Relaxed crystal structures

Th2PtSi3 (Imm2), relaxed in r2SCAN:
{"group": "Imm2", "cell": {"a": 4.204, "b": 4.242, "c": 14.084}, "sites": [["Th", "2a", 0, 0, 0], ["Th", "2b", 0, 0.5, 0.2448], ["Pt", "2a", 0, 0, 0.4112], ["Si", "2a", 0, 0, 0.5794], ["Si", "2b", 0, 0.5, 0.6604], ["Si", "2b", 0, 0.5, 0.8288]]}

Th2RhIrSi2 (P-6m2), relaxed in r2SCAN:
{"group": "P-6m2", "cell": {"a": 4.201, "c": 8.16}, "sites": [["Th", "2g", 0, 0, 0.2488], ["Ir", "1c", "1/3", "2/3", 0], ["Si", "1e", "2/3", "1/3", 0], ["Rh", "1f", "2/3", "1/3", 0.5], ["Si", "1d", "1/3", "2/3", 0.5]]}

ThIrSi (Pnma), relaxed in r2SCAN:
{"group": "Pnma", "cell": {"a": 7.223, "b": 4.237, "c": 7.613}, "sites": [["Th", "4c", -0.0014, 0.25, 0.678], ["Ir", "4c", 0.1462, 0.25, 0.0723], ["Si", "4c", 0.2992, 0.25, 0.3993]]}

ThIrSi (P4/nmm), relaxed in r2SCAN:
{"group": "P4/nmm", "origin": 2, "cell": {"a": 4.109, "c": 7.224}, "sites": [["Th", "2c", 0.25, 0.25, 0.6672], ["Ir", "2a", 0.75, 0.25, 0], ["Si", "2c", 0.25, 0.25, 0.1908]]}
